Relaxed structures: Fm-3m Cs2TeBr6(100) on I-4 Cu2ZnSnS4(100)

2 cells of Cs2TeBr6(100) on 2 of Cu2ZnSnS4(100), with [010] along [001]; the film is strained by −0.8% and −1.0% in the plane and +0.8% along its normal. The learned potential PET-MAD placed the film on the substrate, for up to three pairs of terminations. DFT then relaxed up to 6 Å on each side of the interface, with the rest of the substrate held and the rest of the film rigid, and the same atoms of each slab alone.

The interface (48 Br, 16 Cs, 36 Cu, 72 S, 18 Sn, 8 Te and 18 Zn atoms), relaxed in r2SCAN+rVV10:
216
Lattice="0 10.7689 0 -10.7916 0 0 0 0 64" pbc="T T F"
S -9.363 9.623 7.503
S -3.967 9.623 7.503
S -6.854 6.584 7.567
S -1.458 6.584 7.567
Sn -8.13 8.156 8.816
Sn -2.735 8.156 8.816
Cu -10.537 10.191 9.209
Cu -5.141 10.191 9.209
Zn -5.644 5.97 9.267
Zn -0.248 5.97 9.267
Cu -8.105 2.675 10.034
Cu -2.709 2.675 10.034
S -9.551 1.166 10.36
S -4.156 1.166 10.36
S -6.653 4.163 10.412
S -1.258 4.163 10.412
S -9.369 6.748 10.51
S -3.973 6.748 10.51
S -6.733 9.38 10.491
S -1.338 9.38 10.491
Cu -8.063 5.372 11.787
Cu -2.667 5.372 11.787
Cu -10.773 8.05 11.771
Cu -5.377 8.05 11.771
Zn -8.083 10.719 11.785
Zn -2.687 10.719 11.785
Sn -10.763 2.676 11.876
Sn -5.367 2.676 11.876
S -6.69 6.687 13.087
S -1.294 6.687 13.087
S -9.53 9.462 13.125
S -4.134 9.462 13.125
S -6.816 1.28 13.25
S -1.42 1.28 13.25
S -9.329 4.11 13.221
S -3.933 4.11 13.221
Cu -5.396 0 14.513
Cu 0 0 14.513
Cu -8.094 2.692 14.513
Cu -2.698 2.692 14.513
Zn -5.396 5.385 14.513
Zn 0 5.385 14.513
Sn -8.094 8.077 14.513
Sn -2.698 8.077 14.513
S -9.399 1.3 15.784
S -4.003 1.3 15.784
S -6.823 4.085 15.818
S -1.428 4.085 15.818
S -9.486 6.684 15.941
S -4.091 6.684 15.941
S -6.666 9.469 15.906
S -1.27 9.469 15.906
Zn -8.094 0 17.211
Zn -2.698 0 17.211
Sn -5.396 2.692 17.211
Sn 0 2.692 17.211
Cu -8.094 5.385 17.211
Cu -2.698 5.385 17.211
Cu -5.396 8.077 17.211
Cu 0 8.077 17.211
S -6.701 6.684 18.482
S -1.305 6.684 18.482
S -9.521 9.469 18.516
S -4.125 9.469 18.516
S -6.789 1.3 18.639
S -1.393 1.3 18.639
S -9.364 4.085 18.604
S -3.968 4.085 18.604
Cu -5.396 0 19.909
Cu 0 0 19.909
Cu -8.094 2.692 19.909
Cu -2.698 2.692 19.909
Zn -5.396 5.385 19.909
Zn 0 5.385 19.909
Sn -8.094 8.077 19.909
Sn -2.698 8.077 19.909
S -9.399 1.3 21.18
S -4.003 1.3 21.18
S -6.823 4.085 21.214
S -1.428 4.085 21.214
S -9.486 6.684 21.337
S -4.091 6.684 21.337
S -6.666 9.469 21.302
S -1.27 9.469 21.302
Zn -8.094 0 22.607
Zn -2.698 0 22.607
Sn -5.396 2.692 22.607
Sn 0 2.692 22.607
Cu -8.094 5.385 22.607
Cu -2.698 5.385 22.607
Cu -5.396 8.077 22.607
Cu 0 8.077 22.607
S -6.701 6.684 23.877
S -1.305 6.684 23.877
S -9.521 9.469 23.912
S -4.125 9.469 23.912
S -6.789 1.3 24.035
S -1.393 1.3 24.035
S -9.364 4.085 24
S -3.968 4.085 24
Cu -5.396 0 25.305
Cu 0 0 25.305
Cu -8.094 2.692 25.305
Cu -2.698 2.692 25.305
Zn -5.396 5.385 25.305
Zn 0 5.385 25.305
Sn -8.094 8.077 25.305
Sn -2.698 8.077 25.305
S -9.357 1.268 26.583
S -3.97 1.282 26.576
S -6.862 4.119 26.604
S -1.464 4.106 26.589
S -9.486 6.68 26.733
S -4.123 6.693 26.731
S -6.652 9.453 26.702
S -1.258 9.469 26.694
Sn -0.052 2.648 27.924
Sn -5.432 2.674 27.935
Cu -2.781 5.327 28
Cu -10.785 8.073 28.033
Zn -2.702 10.723 28.045
Cu -8.125 5.367 28.057
Cu -5.448 8.033 28.077
Zn -8.08 10.713 28.061
S -1.423 6.726 29.198
S -4.039 9.349 29.314
S -9.432 9.366 29.343
S -9.538 4.12 29.396
S -4.156 4.155 29.421
S -6.834 6.742 29.373
S -6.603 1.167 29.48
S -1.25 1.179 29.487
Cu -8.064 2.664 29.813
Cu -2.687 2.693 29.858
Zn -10.55 5.955 30.439
Zn -5.15 5.962 30.599
Cu -5.619 10.143 30.584
Cu -0.237 10.215 30.577
Sn -2.578 8.116 30.931
Sn -8.067 8.163 31.07
S -9.491 6.639 32.214
S -3.849 6.584 32.232
S -1.437 9.636 32.276
S -6.886 9.768 32.285
Br -1.319 1.599 34.328
Br -6.669 6.559 34.432
Cs -4.101 9.405 34.79
Cs -9.401 4.08 34.887
Te -1.329 1.395 37.097
Br -1.321 9.448 37.08
Br -9.405 1.358 37.188
Br -4.04 1.386 37.155
Br -9.431 6.746 37.238
Te -6.713 6.716 37.192
Br -4.005 6.734 37.239
Br -6.74 9.434 37.191
Br -6.727 4.009 37.302
Br -1.316 4.102 37.259
Br -1.336 1.33 39.801
Br -6.721 1.345 39.941
Cs -4.014 4.042 39.915
Br -6.718 6.759 39.883
Br -1.327 6.758 39.941
Cs -9.433 9.441 39.879
Cs -4.016 9.444 39.906
Cs -9.428 4.043 39.955
Br -9.432 1.346 42.651
Te -6.723 1.358 42.651
Br -4.013 1.374 42.651
Br -1.315 4.034 42.651
Br -6.733 4.066 42.652
Br -4.036 6.731 42.651
Te -1.327 6.742 42.651
Br -9.408 6.759 42.651
Br -6.711 9.419 42.651
Br -1.337 9.45 42.652
Br -6.722 1.358 45.369
Br -1.327 1.359 45.417
Cs -9.421 4.052 45.393
Cs -4.025 4.054 45.392
Br -6.723 6.744 45.417
Br -1.326 6.743 45.369
Cs -9.421 9.438 45.392
Cs -4.025 9.436 45.393
Br -4.036 1.346 48.135
Br -9.408 1.374 48.135
Te -1.327 1.358 48.135
Br -6.711 4.034 48.135
Br -1.337 4.066 48.136
Br -9.432 6.731 48.135
Te -6.723 6.742 48.135
Br -4.013 6.759 48.135
Br -6.733 9.45 48.136
Br -1.315 9.419 48.135
Br -1.326 1.357 50.853
Cs -4.024 4.047 50.862
Cs -9.415 4.053 50.9
Br -6.722 6.741 50.853
Cs -9.419 9.431 50.862
Cs -4.02 9.437 50.9
Br -6.719 1.356 50.984
Br -1.323 6.74 50.984
Br -9.431 1.354 53.627
Br -4.017 1.355 53.629
Br -1.329 4.031 53.629
Br -6.72 4.064 53.63
Br -9.413 6.739 53.629
Br -4.035 6.739 53.627
Br -6.725 9.415 53.629
Br -1.324 9.448 53.63
Te -6.724 1.357 53.692
Te -1.328 6.741 53.692
Cs -4.021 4.046 56.018
Cs -9.417 9.431 56.018
Br -6.724 1.359 56.442
Br -1.328 6.744 56.442

The strained slab of Fm-3m Cs2TeBr6(100) alone (48 Br, 16 Cs and 8 Te atoms), relaxed in r2SCAN+rVV10:
72
Lattice="0 10.7689 0 -10.7916 0 0 0 0 35.84" pbc="T T F"
Br -1.327 1.356 6.871
Br -6.728 6.737 6.872
Cs -9.42 4.041 7.301
Cs -4.029 9.42 7.298
Te -1.331 1.349 9.621
Te -6.727 6.735 9.625
Br -9.414 1.341 9.684
Br -4.04 1.354 9.68
Br -6.736 4.024 9.691
Br -1.319 4.056 9.69
Br -9.436 6.74 9.69
Br -4.018 6.727 9.686
Br -6.715 9.443 9.688
Br -1.338 9.408 9.679
Br -1.329 1.344 12.331
Br -6.721 6.737 12.332
Cs -4.024 4.041 12.414
Cs -9.422 9.431 12.411
Br -6.724 1.351 12.459
Cs -9.422 4.039 12.458
Br -1.33 6.736 12.459
Cs -4.021 9.428 12.454
Br -9.435 1.34 15.178
Te -6.725 1.351 15.178
Br -4.015 1.368 15.178
Br -1.318 4.028 15.178
Br -6.736 4.059 15.179
Br -4.039 6.724 15.178
Te -1.33 6.736 15.178
Br -9.411 6.752 15.178
Br -6.714 9.412 15.178
Br -1.34 9.443 15.179
Br -6.724 1.352 17.897
Br -1.33 1.353 17.944
Cs -9.424 4.045 17.92
Cs -4.028 4.047 17.919
Br -6.725 6.737 17.944
Br -1.329 6.736 17.897
Cs -9.424 9.432 17.919
Cs -4.028 9.43 17.92
Br -4.039 1.34 20.662
Br -9.411 1.368 20.663
Te -1.33 1.351 20.662
Br -6.714 4.028 20.663
Br -1.34 4.059 20.663
Br -9.435 6.724 20.662
Te -6.725 6.736 20.662
Br -4.015 6.752 20.663
Br -6.736 9.443 20.663
Br -1.318 9.412 20.663
Br -1.329 1.351 23.381
Cs -9.418 4.046 23.427
Cs -4.026 4.04 23.39
Br -6.725 6.735 23.381
Cs -9.422 9.425 23.39
Cs -4.022 9.43 23.427
Br -6.722 1.35 23.511
Br -1.326 6.734 23.511
Br -9.434 1.348 26.154
Br -4.02 1.348 26.156
Te -6.726 1.35 26.219
Br -1.332 4.024 26.156
Br -6.722 4.057 26.157
Br -9.416 6.733 26.156
Br -4.038 6.732 26.154
Te -1.331 6.735 26.219
Br -6.728 9.409 26.156
Br -1.326 9.442 26.157
Cs -4.024 4.04 28.545
Cs -9.42 9.424 28.545
Br -6.727 1.353 28.969
Br -1.331 6.737 28.969

The interface (48 Br, 16 Cs, 36 Cu, 72 S, 18 Sn, 8 Te and 18 Zn atoms), relaxed in r2SCAN+rVV10:
216
Lattice="0 10.7689 0 -10.7916 0 0 0 0 60.48" pbc="T T F"
S -8.949 4.797 6.515
S -3.553 4.797 6.515
S -7.422 6.274 6.619
S -2.027 6.274 6.619
Sn -8.668 8.341 7.73
Sn -3.272 8.341 7.73
Zn -5.405 5.524 7.905
Zn -0.009 5.524 7.905
Cu -8.528 3.329 8.105
Cu -3.132 3.329 8.105
Cu -10.445 10.395 8.495
Cu -5.049 10.395 8.495
S -9.293 1.409 9.038
S -3.897 1.409 9.038
S -6.723 4.079 9.191
S -1.327 4.079 9.191
S -6.783 9.297 9.203
S -1.387 9.297 9.203
S -9.54 6.74 9.413
S -4.144 6.74 9.413
Cu -8.086 5.37 10.508
Cu -2.69 5.37 10.508
Zn -8.018 10.751 10.501
Zn -2.622 10.751 10.501
Sn -10.755 2.68 10.593
Sn -5.36 2.68 10.593
Cu -5.447 8.118 10.656
Cu -0.051 8.118 10.656
S -6.726 6.667 11.86
S -1.33 6.667 11.86
S -9.498 9.521 11.87
S -4.102 9.521 11.87
S -6.78 1.289 11.986
S -1.385 1.289 11.986
S -9.333 4.083 11.969
S -3.938 4.083 11.969
Cu -5.396 0 13.266
Cu 0 0 13.266
Cu -8.094 2.692 13.266
Cu -2.698 2.692 13.266
Zn -5.396 5.385 13.266
Zn 0 5.385 13.266
Sn -8.094 8.077 13.266
Sn -2.698 8.077 13.266
S -9.399 1.3 14.536
S -4.003 1.3 14.536
S -6.823 4.085 14.571
S -1.428 4.085 14.571
S -9.486 6.684 14.693
S -4.091 6.684 14.693
S -6.666 9.469 14.658
S -1.27 9.469 14.658
Zn -8.094 0 15.963
Zn -2.698 0 15.963
Sn -5.396 2.692 15.963
Sn 0 2.692 15.963
Cu -8.094 5.385 15.963
Cu -2.698 5.385 15.963
Cu -5.396 8.077 15.963
Cu 0 8.077 15.963
S -6.701 6.684 17.234
S -1.305 6.684 17.234
S -9.521 9.469 17.268
S -4.125 9.469 17.268
S -6.789 1.3 17.391
S -1.393 1.3 17.391
S -9.364 4.085 17.356
S -3.968 4.085 17.356
Cu -5.396 0 18.661
Cu 0 0 18.661
Cu -8.094 2.692 18.661
Cu -2.698 2.692 18.661
Zn -5.396 5.385 18.661
Zn 0 5.385 18.661
Sn -8.094 8.077 18.661
Sn -2.698 8.077 18.661
S -9.399 1.3 19.932
S -4.003 1.3 19.932
S -6.823 4.085 19.966
S -1.428 4.085 19.966
S -9.486 6.684 20.089
S -4.091 6.684 20.089
S -6.666 9.469 20.054
S -1.27 9.469 20.054
Zn -8.094 0 21.359
Zn -2.698 0 21.359
Sn -5.396 2.692 21.359
Sn 0 2.692 21.359
Cu -8.094 5.385 21.359
Cu -2.698 5.385 21.359
Cu -5.396 8.077 21.359
Cu 0 8.077 21.359
S -6.701 6.684 22.63
S -1.305 6.684 22.63
S -9.521 9.469 22.664
S -4.125 9.469 22.664
S -6.789 1.3 22.787
S -1.393 1.3 22.787
S -9.364 4.085 22.752
S -3.968 4.085 22.752
Cu -5.396 0 24.057
Cu 0 0 24.057
Cu -8.094 2.692 24.057
Cu -2.698 2.692 24.057
Zn -5.396 5.385 24.057
Zn 0 5.385 24.057
Sn -8.094 8.077 24.057
Sn -2.698 8.077 24.057
S -9.417 1.301 25.317
S -4.041 1.352 25.321
S -6.778 4.041 25.34
S -1.44 4.062 25.393
S -6.716 9.536 25.435
S -1.258 9.459 25.445
S -4.032 6.639 25.48
S -9.528 6.724 25.456
Cu -8.053 5.447 26.608
Cu -5.4 8.089 26.618
Zn -2.707 0.052 26.691
Sn -0.04 2.619 26.801
Cu -0.045 8.037 26.829
Zn -8.231 10.755 26.82
Sn -5.36 2.732 26.857
Cu -2.66 5.375 26.876
S -6.66 6.703 27.821
S -9.339 4.139 27.901
S -4.107 9.452 27.855
S -1.283 6.667 28.143
S -9.488 9.342 28.101
S -1.416 1.175 28.285
S -6.923 1.417 28.292
S -3.941 4.11 28.305
Cu -5.861 10.336 28.801
Cu -7.708 3.334 29.186
Cu -2.211 3.132 29.316
Cu -0.445 10.125 29.344
Zn -10.625 5.343 29.465
Zn -5.379 5.658 29.501
Sn -7.551 8.356 29.512
Sn -2.533 8.421 29.518
S -0.677 3.672 30.706
S -8.747 6.336 30.684
S -4.287 7.246 30.718
S -7.264 4.797 30.753
Br -10.298 9.403 31.582
Br -4.464 3.294 31.887
Cs -7.52 1.157 32.177
Cs -1.771 6.133 32.641
Br -7.335 9.075 34.508
Te -4.634 3.522 34.644
Te -10.02 9.061 34.623
Br -4.706 0.832 34.729
Br -7.347 3.613 34.703
Br -4.646 6.248 34.69
Br -10.048 0.965 34.763
Br -9.875 6.349 34.798
Br -1.927 9.01 34.807
Br -1.93 3.467 34.85
Br -9.929 9.041 37.254
Cs -7.298 0.943 37.406
Cs -1.97 0.904 37.433
Br -10.011 3.607 37.435
Br -4.667 3.57 37.364
Cs -7.26 6.28 37.368
Cs -1.95 6.258 37.415
Br -4.644 8.974 37.428
Br -10.012 0.889 40.138
Br -4.638 0.92 40.139
Te -10.023 3.597 40.138
Br -7.313 3.613 40.138
Br -1.941 3.585 40.138
Br -10.034 6.304 40.139
Br -4.616 6.273 40.138
Br -7.337 8.969 40.138
Te -4.628 8.981 40.138
Br -1.918 8.997 40.138
Cs -7.326 0.906 42.88
Cs -1.93 0.908 42.879
Br -10.022 3.597 42.857
Br -4.628 3.598 42.904
Cs -7.326 6.293 42.879
Cs -1.93 6.29 42.88
Br -10.023 8.982 42.904
Br -4.627 8.981 42.857
Br -10.034 0.92 45.623
Br -4.616 0.889 45.622
Br -7.337 3.585 45.622
Te -4.628 3.597 45.622
Br -1.918 3.613 45.623
Br -10.012 6.273 45.622
Br -4.638 6.304 45.623
Te -10.023 8.981 45.622
Br -7.313 8.997 45.623
Br -1.941 8.969 45.622
Cs -1.929 0.901 48.35
Br -4.627 3.596 48.341
Cs -7.324 6.285 48.35
Br -10.023 8.98 48.341
Cs -7.32 0.907 48.388
Cs -1.924 6.291 48.388
Br -10.02 3.595 48.471
Br -4.624 8.979 48.471
Br -10.025 0.885 51.116
Br -4.624 0.918 51.117
Br -7.318 3.593 51.116
Br -1.94 3.593 51.114
Br -10.02 6.302 51.117
Br -4.63 6.269 51.116
Br -7.336 8.977 51.114
Br -1.922 8.978 51.116
Te -10.024 3.595 51.179
Te -4.628 8.98 51.179
Cs -1.926 0.901 53.505
Cs -7.322 6.285 53.505
Br -10.025 3.598 53.929
Br -4.629 8.982 53.929
